Relaxed structures: Fdd2 PtF4(010) on P63/mmc InSe(0001)

4 cells of PtF4(010) on 7 of InSe(0001), with [10-1] along [5-4-10]; the film is strained by −0.1% and −3.8% in the plane and +1.8% along its normal. The learned potential PET-MAD placed the film on the substrate, for up to three pairs of terminations. DFT then relaxed up to 6 Å on each side of the interface, with the rest of the substrate held and the rest of the film rigid, and the same atoms of each slab alone.

The interface (128 F, 42 In, 32 Pt and 42 Se atoms), relaxed in r2SCAN+rVV10:
244
Lattice="-2.0128 10.4589 0 -8.0513 -6.9726 0 0 0 57.6" pbc="T T F"
Se -8.045 -4.643 6.667
Se -6.032 -1.156 6.667
Se -2.006 -1.156 6.667
Se -8.045 2.33 6.667
Se -4.019 2.33 6.667
Se -6.032 5.816 6.667
Se -2.006 5.816 6.667
In -8.045 -2.317 7.936
In -4.02 -2.317 7.936
In -6.033 1.17 7.936
In -2.007 1.17 7.936
In -8.045 4.656 7.936
In -4.02 4.656 7.936
In -2.007 8.142 7.936
In -8.051 -2.324 10.734
In -4.026 -2.324 10.734
In -6.038 1.162 10.734
In -2.013 1.162 10.734
In -8.051 4.648 10.734
In -4.026 4.648 10.734
In -2.013 8.135 10.734
Se -8.051 -4.648 12.001
Se -6.038 -1.162 12.001
Se -2.013 -1.162 12.001
Se -8.051 2.324 12.001
Se -4.026 2.324 12.001
Se -6.038 5.811 12.001
Se -2.013 5.811 12.001
Se -8.051 -2.324 15.131
Se -4.026 -2.324 15.131
Se -6.038 1.162 15.131
Se -2.013 1.162 15.131
Se -8.051 4.648 15.131
Se -4.026 4.648 15.131
Se -2.013 8.135 15.131
In -8.051 -4.648 16.398
In -6.038 -1.162 16.398
In -2.013 -1.162 16.398
In -8.051 2.324 16.398
In -4.026 2.324 16.398
In -6.038 5.811 16.398
In -2.013 5.811 16.398
In -8.051 -4.648 19.189
In -6.038 -1.162 19.189
In -2.013 -1.162 19.189
In -8.051 2.324 19.189
In -4.026 2.324 19.189
In -6.038 5.811 19.189
In -2.013 5.811 19.189
Se -8.051 -2.324 20.457
Se -4.026 -2.324 20.457
Se -6.038 1.162 20.457
Se -2.013 1.162 20.457
Se -8.051 4.648 20.457
Se -4.026 4.648 20.457
Se -2.013 8.135 20.457
Se -8.051 -4.648 23.586
Se -6.038 -1.162 23.586
Se -2.013 -1.162 23.586
Se -8.051 2.324 23.586
Se -4.026 2.324 23.586
Se -6.038 5.811 23.586
Se -2.013 5.811 23.586
In -2.004 1.163 24.842
In -4.03 4.649 24.807
In -2.008 8.145 24.84
In -8.041 -2.326 24.874
In -4.034 -2.323 24.883
In -6.047 1.156 24.888
In -8.058 4.645 24.883
In -1.958 1.174 27.622
In -4.063 4.653 27.567
In -1.997 8.193 27.621
In -8.033 -2.315 27.677
In -4.066 -2.327 27.694
In -6.06 1.155 27.702
In -8.08 4.64 27.686
Se -2.069 5.84 28.732
Se -2.018 -1.15 28.826
Se -3.979 2.346 28.77
Se -8.06 -4.621 28.922
Se -8.066 2.329 28.936
Se -6.029 5.77 28.852
Se -6.053 -1.154 28.958
F -0.113 0.184 31.043
F -4.139 -2.925 31.11
F -5.261 2.114 31.083
F -8.866 -1.498 31.17
F -3.005 3.989 31.382
F -6.194 -4.61 31.466
F -7.333 0.529 31.615
F -2.259 -1.324 31.714
F -3.189 6.571 32.031
F -2.327 1.318 32.111
F -6.38 -2.062 32.264
F -7.458 3.12 32.271
Pt -2.07 5.15 32.536
Pt -5.188 -3.473 32.583
Pt -1.168 -0.08 32.595
Pt -6.269 1.708 32.626
F -5.828 5.48 32.93
F -4.87 0.232 32.98
F -0.776 3.625 32.954
F -1.838 8.876 32.991
F -7.999 -5.833 33.658
F -5.035 2.892 33.699
F -4.041 -2.353 33.799
F -9.063 -0.656 33.811
F -3.27 4.84 34.117
F -6.244 -3.983 34.192
F -2.263 -0.329 34.241
F -7.31 1.288 34.269
Pt -5.194 4.64 34.626
Pt -8.186 -4.114 34.65
Pt -4.203 -0.584 34.665
Pt -9.246 1.119 34.687
F -5.998 -0.824 35.189
F -1.941 2.709 35.168
F -6.975 4.422 35.199
F -3.009 7.932 35.19
F -4.067 1.213 35.536
F -9.101 2.932 35.544
F -8.051 -2.33 35.575
F -5.051 6.419 35.552
F -7.486 -4.889 36.339
F -3.478 -1.388 36.336
F -4.473 3.819 36.296
F -5.445 -3.186 36.413
F -1.424 0.303 36.423
F -8.521 0.357 36.365
F -6.455 2.021 36.419
F -2.421 5.535 36.395
Pt -7.775 -6.695 37.205
Pt -3.75 -3.209 37.205
Pt -8.782 -1.466 37.205
Pt -4.756 2.02 37.205
F -6.931 -1.395 38.038
F -4.876 0.332 38.017
F -2.905 2.091 38.038
F -7.937 3.834 38.038
F -0.85 3.818 38.017
F -5.882 5.561 38.017
F -3.912 7.32 38.038
F -1.857 9.048 38.017
F -6.383 -4.021 38.822
F -4.42 -2.275 38.809
F -2.357 -0.534 38.822
F -7.389 1.209 38.822
F -0.394 1.212 38.809
F -5.426 2.955 38.809
F -3.363 4.695 38.822
F -1.4 6.441 38.809
Pt -6.269 -2.334 39.643
Pt -2.243 1.152 39.643
Pt -7.275 2.895 39.643
Pt -3.249 6.381 39.643
F -7.965 -2.347 40.469
F -5.961 -0.509 40.482
F -3.939 1.14 40.469
F -8.971 2.883 40.469
F -1.935 2.977 40.482
F -6.967 4.72 40.482
F -4.946 6.369 40.469
F -2.941 8.207 40.482
F -5.456 -3.122 41.244
F -1.431 0.364 41.244
F -6.463 2.107 41.244
F -2.437 5.594 41.244
F -7.459 -4.957 41.258
F -3.433 -1.471 41.258
F -8.465 0.273 41.258
F -4.439 3.759 41.258
Pt -5.763 -4.952 42.089
Pt -1.737 -1.466 42.089
Pt -6.769 0.277 42.089
Pt -2.743 3.763 42.089
F -6.889 -1.411 42.901
F -4.918 0.348 42.922
F -2.863 2.075 42.901
F -7.895 3.818 42.901
F -0.893 3.834 42.922
F -5.925 5.577 42.922
F -3.869 7.305 42.901
F -1.899 9.063 42.922
F -6.433 -4.018 43.692
F -4.37 -2.277 43.705
F -2.407 -0.531 43.692
F -7.439 1.212 43.692
F -0.344 1.209 43.705
F -5.376 2.952 43.705
F -3.413 4.698 43.692
F -1.351 6.438 43.705
Pt -8.281 -4.077 44.526
Pt -4.256 -0.591 44.526
Pt -9.288 1.152 44.526
Pt -5.262 4.638 44.526
F -5.919 -0.644 45.369
F -1.894 2.843 45.369
F -6.926 4.586 45.369
F -2.9 8.072 45.369
F -8.013 -2.348 45.557
F -3.987 1.138 45.557
F -9.02 2.881 45.557
F -4.994 6.368 45.557
F -7.433 -4.939 46.069
F -3.407 -1.453 46.069
F -8.439 0.29 46.069
F -4.414 3.777 46.069
F -5.437 -3.323 46.572
F -1.412 0.163 46.572
F -6.444 1.906 46.572
F -2.418 5.393 46.572
Pt -7.677 -6.595 47.171
Pt -3.651 -3.108 47.171
Pt -8.683 -1.365 47.171
Pt -4.658 2.121 47.171
F -6.749 -1.14 47.637
F -2.724 2.347 47.637
F -7.756 4.09 47.637
F -3.73 7.576 47.637
F -8.059 -5.352 48.587
F -8.798 -2.708 48.585
F -4.033 -1.866 48.587
F -9.065 -0.122 48.587
F -4.772 0.779 48.585
F -9.804 2.522 48.585
F -5.04 3.364 48.587
F -5.779 6.008 48.585
Pt -5.687 -0.982 49.384
Pt -1.662 2.505 49.384
Pt -6.694 4.248 49.384
Pt -2.668 7.734 49.384
F -6.319 -2.647 49.919
F -2.293 0.84 49.919
F -7.325 2.583 49.919
F -3.299 6.069 49.919
F -7.103 -0.072 50.172
F -3.077 3.415 50.172
F -8.109 5.158 50.172
F -4.084 8.644 50.172
F -4.651 -0.818 50.923
F -0.626 2.669 50.923
F -5.658 4.412 50.923
F -1.632 7.898 50.923

The strained slab of Fdd2 PtF4(010) alone (128 F and 32 Pt atoms), relaxed in r2SCAN+rVV10:
160
Lattice="-2.0128 10.4589 0 -8.0513 -6.9726 0 0 0 33.6" pbc="T T F"
F -5.065 2.11 6.949
F -8.082 -6.608 6.955
F -4.062 -3.12 6.954
F -9.083 -1.378 6.952
F -6.169 -4.764 7.428
F -2.139 -1.276 7.431
F -7.17 0.472 7.429
F -3.138 3.957 7.426
F -6.346 -2.122 8.04
F -2.311 1.366 8.046
F -7.347 3.112 8.039
F -3.308 6.607 8.052
Pt -5.172 -3.526 8.397
Pt -1.14 -0.041 8.399
Pt -6.173 1.708 8.396
Pt -2.142 5.192 8.396
F -4.792 0.199 8.782
F -0.758 3.671 8.775
F -5.799 5.416 8.781
F -1.765 8.91 8.782
F -8.042 -5.827 9.6
F -4.021 -2.345 9.6
F -9.047 -0.599 9.601
F -5.013 2.889 9.598
F -6.288 -3.921 10.035
F -2.259 -0.434 10.034
F -7.29 1.311 10.031
F -3.264 4.794 10.027
Pt -8.21 -4.089 10.464
Pt -4.185 -0.605 10.461
Pt -9.215 1.14 10.464
Pt -5.186 4.624 10.46
F -5.993 -0.777 10.996
F -1.967 2.709 10.998
F -6.992 4.447 11.002
F -2.97 7.936 11.004
F -8.063 -2.289 11.331
F -4.035 1.188 11.342
F -9.061 2.937 11.341
F -5.045 6.416 11.339
F -7.503 -4.875 12.148
F -3.478 -1.391 12.145
F -8.511 0.35 12.149
F -4.481 3.838 12.142
F -5.436 -3.182 12.21
F -1.41 0.301 12.21
F -6.442 2.046 12.211
F -2.415 5.534 12.208
Pt -7.763 -6.701 12.988
Pt -3.738 -3.215 12.988
Pt -8.77 -1.472 12.988
Pt -4.744 2.014 12.988
F -6.919 -1.401 13.821
F -4.864 0.326 13.8
F -2.893 2.085 13.821
F -7.925 3.828 13.821
F -0.838 3.812 13.8
F -5.87 5.556 13.8
F -3.9 7.314 13.821
F -1.845 9.042 13.8
F -6.37 -4.026 14.605
F -4.407 -2.28 14.592
F -2.345 -0.54 14.605
F -7.377 1.203 14.605
F -0.382 1.206 14.592
F -5.414 2.949 14.592
F -3.351 4.689 14.605
F -1.388 6.435 14.592
Pt -6.257 -2.34 15.426
Pt -2.231 1.146 15.426
Pt -7.263 2.889 15.426
Pt -3.237 6.376 15.426
F -7.953 -2.352 16.252
F -5.948 -0.515 16.265
F -3.927 1.134 16.252
F -8.959 2.877 16.252
F -1.923 2.972 16.265
F -6.955 4.715 16.265
F -4.933 6.363 16.252
F -2.929 8.201 16.265
F -7.447 -4.963 17.041
F -5.444 -3.128 17.027
F -3.421 -1.477 17.041
F -8.453 0.267 17.041
F -1.418 0.358 17.027
F -6.45 2.102 17.027
F -4.427 3.753 17.041
F -2.425 5.588 17.027
Pt -5.75 -4.958 17.872
Pt -1.725 -1.472 17.872
Pt -6.757 0.271 17.872
Pt -2.731 3.758 17.872
F -6.877 -1.417 18.684
F -4.906 0.342 18.705
F -2.851 2.069 18.684
F -7.883 3.812 18.684
F -0.88 3.828 18.705
F -5.912 5.571 18.705
F -3.857 7.299 18.684
F -1.887 9.058 18.705
F -6.42 -4.023 19.475
F -4.357 -2.283 19.488
F -2.395 -0.537 19.475
F -7.427 1.206 19.475
F -0.332 1.203 19.488
F -5.364 2.946 19.488
F -3.401 4.692 19.475
F -1.338 6.432 19.488
Pt -8.269 -4.083 20.309
Pt -4.244 -0.597 20.309
Pt -9.276 1.146 20.309
Pt -5.25 4.632 20.309
F -5.907 -0.649 21.152
F -1.881 2.837 21.152
F -6.914 4.58 21.152
F -2.888 8.066 21.152
F -8.001 -2.354 21.34
F -3.975 1.132 21.34
F -9.007 2.876 21.34
F -4.982 6.362 21.34
F -7.421 -4.945 21.852
F -3.395 -1.458 21.852
F -8.427 0.285 21.852
F -4.402 3.771 21.852
F -5.425 -3.329 22.355
F -1.4 0.157 22.355
F -6.431 1.9 22.355
F -2.406 5.387 22.355
Pt -7.665 -6.6 22.954
Pt -3.639 -3.114 22.954
Pt -8.671 -1.371 22.954
Pt -4.645 2.115 22.954
F -6.737 -1.145 23.42
F -2.712 2.341 23.42
F -7.744 4.084 23.42
F -3.718 7.57 23.42
F -8.047 -5.358 24.37
F -8.786 -2.713 24.368
F -4.021 -1.871 24.37
F -9.053 -0.128 24.37
F -4.76 0.773 24.368
F -9.792 2.516 24.368
F -5.027 3.358 24.37
F -5.766 6.002 24.368
Pt -5.675 -0.987 25.168
Pt -1.649 2.499 25.168
Pt -6.682 4.242 25.168
Pt -2.656 7.728 25.168
F -6.306 -2.652 25.702
F -2.281 0.834 25.702
F -7.313 2.577 25.702
F -3.287 6.063 25.702
F -7.091 -0.077 25.955
F -3.065 3.409 25.955
F -8.097 5.152 25.955
F -4.071 8.638 25.955
F -4.639 -0.824 26.706
F -0.614 2.663 26.706
F -5.646 4.406 26.706
F -1.62 7.892 26.706
